Relaxed structures: amorphous Ni66Si27P7

A learned potential made each cell by melting and quenching, and DFT then relaxed it at 0 K.

A cell of the glass, with its volume free (Ni65P6Si27), relaxed in r2SCAN:
98
Lattice="10.2634 0 0 0 10.2634 0 0 0 10.2634" pbc="T T T"
Ni 0.907 6.536 0.035
Si 4.548 1.436 0.054
Ni 6.663 5.595 0.114
Ni 4.519 9.339 0.073
Ni 5.684 3.357 0.199
Ni 0.911 0.473 0.254
Si 0.072 8.567 0.623
Ni 6.817 8.198 0.654
Ni 8.866 6.84 0.769
Si 4.929 6.882 0.843
Ni 7.748 2.257 0.932
Ni 3.398 3.191 1.012
Ni 1.027 4.12 1.01
Ni 6.321 0.323 1.057
Si 2.652 5.692 1.241
Ni 8.88 0.01 1.261
Ni 8.935 4.409 1.376
Si 9.907 2.154 1.482
P 6.871 4.204 1.875
Ni 1.893 8.035 1.851
Ni 3.797 0.729 2.059
Ni 4.804 4.77 2.152
Si 5.175 8.908 2.32
Ni 1.703 2.217 2.486
Ni 5.737 2.379 2.513
Ni 0.37 6.156 2.526
Si 1.565 0.004 2.639
Ni 6.474 6.526 2.621
Ni 3.833 6.846 2.886
P 8.567 7.132 2.946
Ni 9.983 8.848 2.854
Si 7.6 0.876 2.963
Ni 7.341 8.911 3.081
P 3.706 2.763 3.249
Ni 8.158 3.031 3.247
Ni 2.464 4.632 3.228
Si 0.241 3.874 3.318
Ni 3.281 9.071 3.5
Ni 9.989 1.209 3.575
Ni 8.792 5.243 3.936
Ni 5.529 0.286 3.994
Si 1.739 7.243 4.071
Si 5.057 5.485 4.326
Ni 3.055 1.002 4.532
Ni 5.182 8.023 4.642
Ni 1.177 9.492 4.802
Ni 9.769 7.451 4.854
Ni 5.142 2.624 4.951
Ni 1.654 2.94 5.007
Si 7.075 4.072 5.013
Ni 9.028 9.819 5.004
Ni 7.552 1.553 5.131
Ni 7.023 6.445 5.085
Ni 0.859 5.316 5.199
Si 6.951 9.306 5.296
Ni 9.407 3.24 5.364
Ni 3.293 6.235 5.441
Si 3.41 9.075 5.687
Si 0.336 1.168 5.831
Si 9.003 5.797 6.152
Ni 1.443 7.585 6.427
Si 5.77 1.026 6.475
Si 3.461 2.084 6.506
Ni 4.739 4.497 6.568
Si 5.198 6.815 6.649
Si 2.397 4.486 6.692
Ni 6.829 3.056 6.939
Ni 7.944 7.922 6.88
Si 9.969 8.975 6.89
Ni 2.109 0.108 6.988
Ni 5.608 9.056 7.025
Ni 7.805 0.173 7.316
Si 8.922 2.33 7.419
Ni 1.408 2.52 7.48
Ni 9.971 4.344 7.5
Ni 7.024 5.619 7.467
Ni 3.44 8.275 7.752
Ni 4.249 0.547 8.141
Ni 10.206 0.603 8.126
Ni 9.826 6.78 8.102
P 2.012 6.635 8.288
P 5.755 4.196 8.531
Ni 3.792 2.997 8.59
Ni 1.059 8.632 8.786
Ni 6.348 1.558 8.889
Ni 1.765 4.597 8.899
Ni 5.456 7.335 8.885
Ni 7.866 3.677 9.069
Si 7.728 7.092 9.057
Si 6.51 9.479 9.068
Ni 8.879 9.004 9.19
P 2.651 9.902 9.333
Si 8.449 0.979 9.526
Ni 10.063 2.719 9.536
Si 9.671 5.018 9.638
Ni 4.092 5.232 9.697
Si 1.957 2.37 9.821
Ni 3.058 7.487 10.023

A cell of the glass, with its volume free (Ni67P8Si27), relaxed in r2SCAN:
102
Lattice="10.4443 0 0 0 10.4443 0 0 0 10.4443" pbc="T T T"
Ni 6.088 7.764 0.343
Ni 4.169 9.583 0.29
Si 6.33 5.392 0.431
Ni 8.328 6.55 0.425
Ni 7.965 3.757 0.542
Si 10.334 7.614 0.452
Ni 1.306 3.768 0.583
Si 3.927 2.468 0.809
Si 3.897 7.245 0.915
Si 0.501 1.694 1.007
Ni 8.277 9.159 1.006
Ni 0.328 9.785 1.01
Si 6.243 10.284 0.995
Ni 3.973 4.729 1.208
Ni 2.464 0.764 1.266
Ni 6.279 2.117 1.332
Ni 8.779 1.298 1.402
Ni 0.018 5.675 1.641
Ni 1.738 7.776 1.704
Ni 5.667 6.262 2.348
Ni 4.593 0.748 2.427
Si 2.059 5.079 2.365
Ni 7.997 5.355 2.527
Si 7.249 7.81 2.522
Ni 5.034 8.743 2.485
P 2.839 9.466 2.535
Ni 2.467 2.842 2.619
Ni 10.157 3.285 2.576
Si 7.817 3.057 2.667
Ni 9.537 7.711 2.708
Si 9.543 10.128 2.846
Ni 7.185 10.129 3.039
Ni 3.492 6.708 3.061
Ni 0.936 9.101 3.747
P 4.237 2.353 3.94
Ni 3.979 4.537 3.936
Si 9.879 5.25 3.896
Ni 1.311 6.597 3.927
Ni 2.553 0.72 4
Ni 8.978 1.609 4.035
Ni 6.367 1.885 3.99
P 0.794 2.147 4.181
Si 6.174 5.171 4.214
Si 5.22 9.982 4.364
Ni 7.914 6.811 4.528
Ni 1.452 4.195 4.56
Ni 5.356 7.371 4.604
Ni 3.224 8.669 4.586
Ni 8.099 4.131 4.695
Ni 8.941 9.233 4.845
P 10.061 7.396 4.932
P 7.458 0.317 5.138
Ni 0.262 0.398 5.401
Si 3.146 6.423 5.41
Ni 5.569 3.487 5.684
Ni 4.268 1.176 5.823
Si 7.7 2.454 6.031
Ni 10.012 3.116 5.978
Si 3.269 3.845 6.014
Si 2.449 10.154 6.126
Ni 1.895 2.067 6.196
Ni 0.65 5.927 6.33
P 6.703 7.708 6.257
Ni 0.727 8.546 6.385
Ni 6.962 5.492 6.47
Ni 4.983 9.232 6.453
Ni 8.812 7.523 6.809
Si 9.073 4.981 6.912
Ni 4.906 6.735 7.002
Ni 7.373 9.686 7.01
Ni 2.937 8.055 7.089
Si 9.558 9.785 7.272
Ni 2.975 5.417 7.603
Si 5.62 0.675 7.66
Ni 8.882 1.497 7.662
Ni 1.019 0.349 7.839
P 0.46 2.425 7.848
Ni 4.054 2.716 7.835
Si 5.368 4.658 7.81
Ni 6.583 2.679 7.927
Ni 3.531 10.339 8.209
Si 1.351 6.831 8.254
Ni 6.856 7.112 8.502
Ni 0.867 4.457 8.626
Ni 9.629 6.363 8.738
Si 4.818 8.368 8.733
Ni 7.678 4.772 8.819
Ni 0.343 8.692 8.971
Si 8.487 8.373 9.278
Ni 6.637 9.703 9.324
Ni 2.134 2.042 9.388
Si 3.126 4.152 9.506
Ni 4.57 6.114 9.48
Ni 2.709 8.097 9.538
Ni 9.217 0.108 9.57
Ni 9.803 2.617 9.73
Ni 5.16 1.205 9.797
Si 7.546 1.763 9.772
Si 1.934 10.186 9.824
Ni 5.434 3.645 9.875
P 9.752 4.765 10.243
Ni 2.015 6.003 10.393

A cell of the glass, with its volume free (Ni65P6Si27), relaxed in r2SCAN:
98
Lattice="10.2671 0 0 0 10.2671 0 0 0 10.2671" pbc="T T T"
P 6.381 5.566 0.212
Ni 0.721 7.741 0.241
Si 0.467 2.14 0.333
Ni 10.223 10.241 0.402
Ni 1.575 4.232 0.543
Si 8.692 8.19 0.458
Ni 2.451 1.059 0.55
Ni 7.561 10.128 0.634
Ni 8.07 4.062 0.789
Si 5.755 8.756 0.816
Si 3.803 2.94 1.039
Ni 5.1 0.82 1.223
P 7.038 2.02 1.434
Ni 3.004 7.516 1.527
Ni 9.266 6.261 1.583
Si 1.708 9.333 1.555
Ni 5.794 3.96 1.741
Ni 5.426 6.644 1.933
Ni 9.128 1.731 2.01
Si 1.241 6.131 2.05
Si 10.064 3.836 2.062
Ni 1.934 2.755 2.343
Ni 3.277 5.07 2.304
Ni 7.403 8.13 2.353
Ni 9.535 9.244 2.409
Si 3.408 0.819 2.785
Si 7.368 5.891 2.869
Ni 4.928 9.169 2.869
Ni 1.064 0.63 2.998
Ni 7.153 0.429 3.1
Ni 7.9 3.708 3.235
Ni 4.154 3.034 3.4
Si 3.832 7.063 3.592
Ni 2.618 8.989 3.609
Si 9.503 7.403 3.657
Ni 9.881 5.26 3.782
Si 9.3 0.566 4.012
Ni 5.666 4.919 4.043
Ni 0.067 2.787 4.092
Si 2.077 4.119 4.162
Ni 1.595 6.73 4.235
P 6.118 2.859 4.343
Ni 5.959 7.313 4.268
Ni 5.059 0.974 4.428
Ni 0.422 9.126 4.63
Ni 2.496 1.857 4.72
Ni 8.139 8.822 4.76
P 6.015 9.367 4.82
Ni 7.94 1.98 5.024
Ni 3.488 5.54 5.241
Ni 7.813 6.02 5.254
Si 8.926 3.954 5.425
Si 2.472 10.009 5.575
Ni 0.384 1.072 5.879
Ni 0.791 4.771 5.885
Ni 9.922 7.176 5.871
Ni 3.544 7.999 5.894
P 5.54 5.902 6.024
Ni 7.157 0.187 6.341
Si 4.244 1.982 6.268
Ni 6.688 3.925 6.276
Si 9.292 9.67 6.525
Ni 2.84 3.618 6.608
Si 1.852 6.653 6.639
Ni 6.24 7.964 6.597
Ni 4.688 10.117 6.711
Ni 1.132 8.989 7.044
Ni 8.694 2.343 7.248
Si 0.779 2.918 7.298
Ni 8.928 5.019 7.33
Ni 2.357 1.088 7.391
Si 8.252 7.197 7.402
Ni 6.147 1.906 7.627
Ni 3.94 5.886 7.669
Si 4.782 3.737 7.911
Ni 6.393 5.728 8.099
Si 4.615 8.366 8.112
Ni 0.154 6.878 8.195
Ni 1.642 4.995 8.319
Si 7.91 0.298 8.48
Ni 0.081 1.023 8.458
Si 7.517 3.702 8.612
Ni 2.497 7.677 8.63
Ni 9.451 8.934 8.702
Si 4.013 1.083 8.988
Ni 2.741 2.922 9.078
Ni 7.039 8.164 9.059
Si 1.587 9.705 9.15
Ni 5.791 10.155 9.122
Ni 9.912 3.664 9.151
Ni 8.321 6.055 9.561
Ni 8.394 1.923 9.884
Ni 5.815 2.572 9.915
Ni 4.456 4.627 9.945
P 0.145 5.631 9.912
Ni 4.811 7.058 9.874
Si 2.777 6.042 10.099
Ni 3.667 9.288 10.194

A cell of the glass, with its volume free (Ni67P8Si27), relaxed in r2SCAN:
102
Lattice="10.4372 0 0 0 10.4372 0 0 0 10.4372" pbc="T T T"
Ni 0.88 1.195 0.009
P 1.856 9.675 0.042
Si 6.61 6.452 0.197
Ni 3.608 0.915 0.337
Ni 6.333 0.472 0.581
Ni 2.38 5.027 0.652
Ni 6.803 4.196 0.844
Ni 1.365 7.617 0.934
P 5.488 2.464 1.126
Ni 4.076 7.218 1.11
Si 0.122 5.459 1.18
Si 4.658 9.456 1.166
Ni 9.085 3.633 1.318
Ni 8.499 10.009 1.503
Si 9.592 8.06 1.619
Ni 0.966 3.108 1.653
Si 9.754 1.434 1.79
Ni 3.466 3.02 1.809
Ni 6.478 8.141 1.795
Ni 0.743 10.027 1.919
Ni 8.349 6.265 1.972
P 4.015 5.155 2.113
Si 2.324 1.176 2.336
Ni 7.448 1.95 2.319
Ni 4.701 0.924 2.621
Ni 6.057 5.832 2.584
Si 2.497 8.155 2.814
Ni 1.804 5.922 2.87
Si 6.687 10.22 2.881
Ni 5.636 3.482 3.117
Si 7.797 4.218 3.13
Ni 10.051 4.882 3.323
Ni 4.636 8.972 3.383
Ni 8.164 8.41 3.476
Ni 9.636 2.599 3.673
Ni 4.051 6.677 3.717
Ni 0.226 8.582 3.708
Si 1.508 3.354 3.764
Ni 8.55 0.407 4.025
Ni 2.388 10.076 4.015
Ni 3.535 4.311 4.099
P 6.167 7.479 4.069
Si 0.373 0.598 4.306
Ni 8.008 6.15 4.425
Ni 3.322 1.899 4.494
Ni 6.296 1.426 4.575
P 10.371 6.581 4.562
Ni 1.997 7.527 5.01
Si 4.489 10.381 5.137
Ni 5.708 5.381 5.237
P 5.123 3.215 5.261
Ni 1.305 5.007 5.27
Si 9.174 8.995 5.423
Si 8.35 2.337 5.485
Ni 0.67 2.504 5.672
Ni 9.252 4.411 5.687
Si 3.404 5.825 5.74
Ni 4.535 7.971 5.818
Ni 7.109 8.034 6.032
Ni 0.896 9.627 6.079
Si 7.194 10.379 6.118
Ni 9.49 0.659 6.326
Ni 3.139 3.403 6.435
Si 2.468 1.102 6.475
Ni 9.459 6.985 6.505
Ni 6.835 3.47 6.725
Si 7.482 5.686 6.655
Ni 5.305 1.452 6.79
P 2.424 8.484 6.981
Ni 1.801 6.359 7.254
Si 0.651 4.284 7.367
Ni 4.095 9.814 7.371
Ni 9.274 2.739 7.614
Ni 4.513 5.983 7.685
P 5.542 7.941 7.754
Ni 8.933 9.17 7.757
Ni 7.518 0.976 8.079
Ni 1.286 2.26 8.094
Si 4.811 3.727 8.055
Ni 9.12 5.124 8.063
Ni 1.795 10.334 8.335
Si 10.015 0.742 8.505
Ni 3.63 1.837 8.493
Ni 7.51 7.212 8.491
Ni 2.703 4.414 8.605
Ni 6.607 4.961 8.739
Si 5.362 0.368 8.94
Si 9.734 7.33 8.879
Ni 1.442 8.067 8.885
Ni 6.073 2.513 9.437
Ni 0.763 5.793 9.43
Si 8.176 3.522 9.485
Si 3.037 6.556 9.465
Ni 3.63 8.896 9.652
Si 7.882 9.751 9.7
Ni 0.061 3.567 9.76
Ni 5.97 8.635 9.819
Ni 10.1 9.308 10.065
Ni 8.7 1.492 10.247
Si 2.377 2.891 10.177
Ni 8.725 5.663 10.229
Ni 4.691 5.057 10.257

A cell of the glass, with its volume free (Ni65P6Si27), relaxed in r2SCAN:
98
Lattice="10.3103 0 0 0 10.3103 0 0 0 10.3103" pbc="T T T"
Si 6.906 0.14 0.003
Ni 3.786 7.232 0.086
Ni 6.704 8.026 0.111
Ni 1.266 1.219 0.22
Si 2.582 5.285 0.176
P 3.483 1.09 0.341
P 10.264 5.657 0.346
Si 9.49 2.132 0.517
Ni 0.911 3.72 0.697
Ni 9.433 10.208 0.704
Ni 2.378 9.381 0.824
Ni 9.982 7.764 0.896
Ni 4.506 4.435 0.991
Si 5.794 6.21 0.957
Ni 8.142 5.914 1.191
Ni 5.537 2.12 1.33
Si 7.482 3.573 1.39
Si 4.163 8.415 1.945
Ni 6.22 9.627 1.938
Ni 2.785 2.437 2.001
Ni 1.948 7.255 1.995
Ni 7.866 1.295 2.149
Si 8.362 8.789 2.118
Si 0.674 9.349 2.265
Ni 3.938 0.301 2.394
Ni 2.473 4.894 2.369
Ni 0.165 1.408 2.472
Ni 0.029 5.525 2.488
Ni 6.729 7.397 2.74
Ni 6.344 4.965 2.774
Ni 4.293 6.38 2.809
Si 0.914 3.506 3.059
Si 4.391 3.636 3.057
Ni 8.912 3.485 3.236
Si 5.837 0.735 3.54
Si 8.393 5.932 3.502
Si 2.184 0.828 3.643
Ni 9.983 7.724 3.558
Ni 6.546 2.811 3.666
Ni 4.959 8.686 4.021
P 8.934 1.333 4.114
Si 1.555 6.231 4.107
Ni 7.691 9.73 4.105
Ni 0.312 10.011 4.423
Ni 4.136 1.895 4.607
Si 5.819 6.471 4.623
Ni 2.61 4.081 4.654
Ni 0.669 2.1 4.765
Ni 4.993 4.389 5.051
Ni 3.562 6.635 5.132
Ni 7.452 4.863 5.232
Ni 7.799 7.406 5.254
Ni 9.87 5.998 5.404
Ni 1.364 8.065 5.646
Ni 5.602 0.13 5.691
Ni 8.741 2.885 5.733
P 3.488 8.733 5.702
Si 0.71 4.075 5.796
Ni 2.44 0.337 5.855
Si 6.397 2.806 5.86
Ni 8.906 0.434 6.13
Ni 5.564 8.057 6.339
P 7.38 9.287 6.297
Si 3.469 4.992 6.694
Ni 2.524 2.912 6.86
Si 4.213 1.364 6.995
Ni 5.755 5.765 6.955
Si 0.598 9.952 7.001
Ni 0.361 1.864 7.083
Si 8.087 6.09 7.112
Ni 9.269 8.375 7.238
Si 0.688 6.682 7.331
Ni 6.84 1.369 7.456
Ni 4.901 3.405 7.461
Ni 9.781 4.527 7.528
Ni 3.089 7.169 7.521
Ni 4.171 9.513 7.661
Ni 7.262 3.974 7.753
Si 8.821 2.487 8.037
Ni 1.858 4.89 8.284
Ni 6.621 9.375 8.333
Ni 2.365 0.804 8.379
Ni 8.919 0.358 8.603
Si 5.353 7.443 8.591
Si 1.087 2.825 8.883
Ni 4.311 5.347 8.936
Ni 9.322 6.546 8.949
P 2.705 8.805 9.054
Ni 5.072 1.408 9.154
Ni 6.887 5.807 9.247
Ni 0.612 9.339 9.209
Ni 1.428 6.985 9.523
Si 8.658 8.61 9.486
Ni 3.224 3.077 9.636
Si 5.718 3.642 9.558
Ni 7.429 2.199 9.809
Ni 8.893 4.146 9.846
Ni 4.696 9.52 10.201

A cell of the glass, with its volume free (Ni67P8Si27), relaxed in r2SCAN:
102
Lattice="10.4181 0 0 0 10.4181 0 0 0 10.4181" pbc="T T T"
Ni 0.645 7.853 0.047
Ni 3.789 1.313 0.275
Ni 1.302 1.826 0.429
Ni 5.251 9.444 0.378
Ni 9.722 3.818 0.595
Ni 7.786 10.169 0.653
P 9.56 1.357 0.81
Ni 4.614 7.012 0.789
Si 6.725 7.855 1.118
Ni 7.943 5.766 1.246
Si 7.377 3.402 1.293
Ni 8.957 8.11 1.299
Ni 1.966 9.904 1.407
Ni 3.415 4.766 1.463
Ni 6.011 1.223 1.715
Ni 2.349 7.009 1.715
Si 1.237 4.122 1.866
Ni 5.759 4.927 1.945
Ni 10.381 5.992 1.948
P 3.718 8.784 1.852
Si 4.502 2.852 2.107
Si 0.587 8.218 2.292
Ni 10.087 10.331 2.36
Ni 8.247 1.59 2.641
Ni 0.151 2.368 2.6
Ni 3.814 0.671 2.818
Ni 5.66 9.13 2.771
Ni 8.724 4.133 2.986
Si 7.852 9.762 2.951
P 1.648 0.9 3.075
Ni 4.363 6.962 3.215
Ni 7.235 7.2 3.211
Ni 2.506 2.975 3.448
Ni 6.458 2.946 3.502
Si 2.563 5.494 3.472
Si 9.138 6.177 3.93
Ni 9.468 8.49 3.88
Ni 4.447 4.379 4.007
Si 6.697 5.08 4.007
Ni 1.586 9.351 4.103
Ni 0.485 4.403 4.224
Ni 0.955 6.884 4.172
Ni 6.286 0.555 4.282
Si 4.608 2.095 4.567
Si 9.435 2.509 4.585
P 5.681 7.96 4.662
Ni 4.135 9.525 4.711
Ni 8.792 0.385 4.862
Si 2.941 7.604 5.045
Ni 2.524 1.05 5.118
Ni 7.517 8.846 5.257
Ni 8.618 4.476 5.465
Ni 4.644 6.303 5.626
Ni 7.429 2.267 5.744
Ni 2.377 5.25 5.721
Ni 7.082 6.467 5.675
Si 0.085 9.376 5.761
Si 1.361 2.979 5.867
Ni 5.817 4.12 6.04
Ni 9.394 7.337 5.967
Ni 0.127 1.165 6.396
Ni 3.551 3.054 6.359
Si 0.202 5.474 6.431
Si 6.926 0.171 6.533
Ni 4.793 0.894 6.476
Ni 1.297 7.507 6.564
Si 2.915 9.694 6.588
Ni 5.547 8.739 6.763
P 4.069 5.005 7.232
P 7.503 3.941 7.338
Ni 9.968 3.454 7.392
Si 7.674 7.83 7.414
Ni 9.024 9.735 7.416
Ni 3.517 7.644 7.533
Ni 2.273 1.191 7.638
Si 8.642 1.552 7.638
Ni 8.636 5.692 7.683
Ni 5.924 6.148 7.923
Ni 6.424 2.11 8.013
Ni 1.998 4.241 7.984
Ni 1.158 9.369 8.141
Si 4.196 2.153 8.393
Ni 9.971 7.521 8.355
Ni 4.226 10.177 8.598
Si 1.783 6.889 8.73
Ni 6.902 9.591 8.76
Ni 10.309 0.998 9.017
Si 5.168 7.977 9.069
P 0.551 3.278 9.303
Ni 3.785 5.581 9.329
Ni 7.733 4.353 9.503
Ni 7.667 7.205 9.568
P 2.171 0.148 9.658
Si 9.331 9.251 9.663
Si 5.947 0.95 9.908
Ni 7.95 1.985 9.986
Ni 2.984 8.489 9.964
Si 2.962 3.445 10.094
Si 9.567 6.002 10.081
Si 5.997 5.576 10.181
Ni 5.365 3.272 10.321
Ni 1.389 5.253 10.275
